Crystal record: Lu2CAt2 (P-3m1)

The starting structure is a guess, made by putting other elements into another crystal's structure, with its cell estimated from like compounds, by learned potentials and a fit to DFT's volumes.

How was it computed?
Structure relaxed by HSE06+D3 in the program VASP. Also run on that structure: r2SCAN+SOC (our DFT code) and OFR2 (VASP). Relaxed separately: r2SCAN+D3(BJ) (our DFT code).

Computing times, on virtual CPUs of a shared Intel Xeon server
Method | k-points | One run
HSE06+D3 (VASP) | 5×5×2 | not given
r2SCAN+D3(BJ) (our DFT code) | 10×10×3 | 85 s on 1 CPU
r2SCAN+SOC (our DFT code) | 10×10×3 | 4.4 min on 2 CPUs
OFR2 (VASP) | 10×10×3 | not given
One run is the wall time to compute the 5-atom cell from scratch, at fixed geometry with those k-points, plus any analysis of its bands, orbitals and charges, which differs between methods. Semilocal runs correct the energies, forces and stresses of HSE06+D3 (VASP) for a coarse k-mesh, and a single run's time leaves them out.

The formation energy's elemental references include diamond-cubic C. Spin-orbit coupling splits the 6p bands of At by 2 eV or more, so the gaps, masses and densities of states of a method without it are rough. HSE06+D3 (VASP): In tests on layered crystals, this functional mostly had a layer's own lattice within 1%, but put the layers 2 to 3% too far apart. OFR2 is an orbital-free form of r2SCAN, made for metals, which takes the density's Laplacian in place of the kinetic energy density. OFR2 typically makes a semiconductor's gap 1.0 eV too narrow. The HSE06+D3 k-mesh is coarse, which can put its gap about 0.1 eV off. The density of states is a broadened average over interpolated bands, and can be 20% or more from the value at the Fermi level itself.

Where are the atoms?
The crystal is trigonal (P-3m1). Its primitive cell in extended XYZ format, in Å:
5
Lattice="3.82 0 0 -1.91 3.3082 0 0 0 10.7505" pbc="T T T"
C 0 0 0
Lu 0 2.205 1.25
Lu 1.91 1.103 9.501
At 0 2.205 7.277
At 1.91 1.103 3.473

What does the calculation predict?
Band gap (eV): HSE06+D3 gives 0.67, r2SCAN+D3(BJ) gives 0.27, r2SCAN+SOC gives 0.00, OFR2 gives 0.19
Formation energy (eV/atom): r2SCAN+D3(BJ) gives −1.142
Volume per atom (Å³): HSE06+D3 gives 27.17, r2SCAN+D3(BJ) gives 26.63
Density of states at E_F (states/eV per atom): r2SCAN+SOC gives 0.14

In HSE06+D3 the valence edge is mainly At p.

What is known of its stability?
At 0 K, rVV10 in our DFT code finds no imaginary vibration at the zone centre.